Relaxed point defects in Bi3TaO7 (C2221)

Each is one defect in a periodic cell, named by the atoms that it adds and removes. Nearby atoms may have rearranged, and its site needn't be the most stable one. Unless it was free, the lattice is the bulk crystal's, which may come from another functional.

O in place of one Ta atom (Bi18O43Ta5, charge -7), relaxed in r2SCAN:
66
Lattice="3.9379 -5.4655 -7.6081 3.9379 5.4655 -7.6081 7.8757 0 7.6081" pbc="T T T"
Bi 7.672 0.2 -11.438
Bi 5.731 -2.566 -9.458
O 7.871 -1.552 -9.495
O 11.659 -0.632 -9.514
Bi 6.029 2.99 -9.51
O 7.784 1.662 -9.255
O 5.148 1.471 -8.042
O 10.107 1.086 -7.854
O 5.895 -4.009 -7.793
Ta 11.781 -0.105 -7.635
Ta 3.964 0.006 -7.593
Bi 8.131 0.046 -7.645
O 5.865 4.087 -7.521
O 10.194 -1.39 -7.295
O 5.428 -1.257 -7.309
O 7.699 1.558 -6.033
Bi 5.717 2.704 -5.875
Bi 9.685 -2.911 -5.777
Bi 10.071 2.829 -5.802
Bi 6.012 -2.877 -5.748
O 7.883 -1.568 -5.744
O 11.743 0.47 -5.722
O 3.911 0.582 -5.732
O 7.79 -4.549 -5.587
O 3.835 -3.89 -5.603
O 3.896 4.185 -5.524
O 2.727 -1.469 -4.302
O 5.576 -1.124 -4.255
O 6.68 3.921 -4.326
O 13.193 -1.454 -4.112
O 10.348 -1.349 -4.077
O 9.383 4.383 -4.118
Bi 7.431 0.099 -3.992
Ta 7.645 -5.377 -3.916
Ta 11.766 -0.058 -3.814
Ta 3.915 -0.065 -3.744
O 6.007 -4.421 -3.55
O 13.426 1.163 -3.612
O 2.579 1.335 -3.404
O 5.471 1.258 -3.424
O 10.664 1.464 -3.363
O 8.985 -4.005 -3.278
O 8.005 1.697 -2.171
O 7.615 -0.958 -2.127
O 3.928 -0.888 -2.053
O 11.861 4.35 -2.004
O 11.832 -0.618 -1.898
Bi 6.038 2.84 -1.903
Bi 9.814 2.798 -1.877
O 11.591 -3.653 -1.842
Bi 9.701 -2.587 -1.765
Bi 5.731 -2.412 -1.461
O 9.249 -4.311 -0.379
O 10.247 1.257 -0.368
O 6.011 1.36 -0.256
Bi 7.863 0.122 -0.173
Bi 0.255 0.108 -0.011
O 7.623 -2.183 0.103
O 10.445 -1.402 0.328
O 5.091 -1.532 0.363
O 9.052 3.898 0.366
Bi 9.603 -2.746 1.861
O 7.959 1.577 2.014
Bi 9.9 2.581 1.995
O 7.938 -1.365 2.509
Bi 7.304 0.149 3.899
